Relaxed surfaces of GeH3K2 (P3m1)

Miller indices refer to the conventional cell with roughly a = 4.9 Å, c = 8.1 Å. A slab's termination, or an adsorbate's site, needn't be the most stable one. Unless it was free, the lattice is the bulk crystal's, which may come from another functional.

A (0001) slab (2 Ge, 6 H and 4 K atoms), relaxed in r2SCAN with the first 5 atoms held:
12
Lattice="4.8047 0 0 -2.4023 4.161 0 0 0 29.0917" pbc="T T F"
H 1.149 0.663 10.868
H 3.656 0.663 10.868
H 2.402 2.835 10.868
K 0 2.774 12.453
K 2.402 1.387 16.639
K 2.402 1.387 7.859
Ge 0 0 10.005
Ge 0 0 18.942
H 1.144 0.661 19.824
H 3.66 0.661 19.824
H 2.402 2.84 19.824
K 0 2.774 21.286

A (0001) slab (4 Ge, 12 H and 8 K atoms), relaxed in r2SCAN with the first 12 atoms held:
24
Lattice="4.8047 0 0 0 8.322 0 0 0 33.2779" pbc="T T F"
K 2.402 1.387 16.639
K 0 5.548 16.639
Ge 0 0 18.863
Ge 2.402 4.161 18.863
H 1.149 0.663 19.727
H 3.656 0.663 19.727
H 2.402 2.835 19.727
H 1.254 4.824 19.727
H 3.551 4.824 19.727
H 0 6.996 19.727
K 0 2.774 21.312
K 2.402 6.935 21.312
K 0 5.584 8.364
Ge 2.402 4.133 9.999
Ge 0 0.001 10.053
H 2.402 2.77 10.762
H 1.149 0.7 10.881
H 3.655 0.7 10.881
H 1.258 4.777 10.891
H 3.547 4.777 10.891
H 0 7.06 11.05
K 0 2.734 12.465
K 2.402 6.991 12.47
K 2.402 1.419 24.974

A (01-13) slab (5 Ge, 15 H and 10 K atoms), relaxed in r2SCAN with the first 10 atoms held:
30
Lattice="4.8047 0 0 -2.4023 15.307 0 0 0 27.3978" pbc="T T F"
K 2.402 4.397 12.393
K 0 12.757 12.596
H -1.254 10.168 12.702
H 1.254 10.168 12.702
Ge 2.402 10.209 13.791
H 2.402 11.791 13.853
K 0 7.79 14.802
K 0 0.843 15.005
H -1.149 13.561 15.11
H 1.149 13.561 15.11
H 2.402 4.627 8.052
H 1.252 2.658 8.181
H 3.553 2.658 8.181
K 0 5.593 8.195
Ge 2.402 3.341 9.027
K 0 0.925 10.083
K 2.402 9.486 10.188
H 0 8.147 10.265
H 1.141 6.216 10.631
H 3.664 6.216 10.631
Ge 0 7.005 11.414
Ge 0 13.367 16.179
H 0 14.909 16.574
K 2.402 4.31 17.276
K 2.402 10.987 17.306
H 1.138 1.797 17.566
H 3.666 1.797 17.566
Ge 0 1.82 18.68
H 0 3.408 18.768
K 0 14.788 19.351

A (10-13) slab (5 Ge, 15 H and 10 K atoms), relaxed in r2SCAN with the first 17 atoms held:
30
Lattice="4.8047 0 0 2.4023 15.307 0 0 0 30.6087" pbc="T T F"
K 2.402 10.127 12.596
Ge 2.402 13.676 12.804
H 3.551 14.718 13.126
H 6.058 14.718 13.126
K 4.805 2.049 13.196
H 2.402 13.095 14.277
K 4.805 6.734 15.005
Ge 4.805 10.283 15.212
H 3.656 11.324 15.534
H 5.953 11.324 15.534
K 4.805 13.963 15.604
H 4.805 9.702 16.685
K 2.402 3.34 17.413
Ge 2.402 6.89 17.621
H 1.254 7.931 17.942
H 3.551 7.931 17.942
K 2.402 10.569 18.012
K 4.805 1.284 8.133
K 4.805 13.24 10.189
H 1.257 2.396 10.323
H 3.548 2.396 10.323
Ge 2.402 1.337 10.599
H 2.402 1.617 12.17
H 2.402 6.309 19.096
Ge 4.805 3.493 20.054
K 4.805 7.134 20.389
H 1.127 4.546 20.461
H 3.678 4.546 20.461
H 4.805 2.852 21.521
K 2.402 3.998 22.747
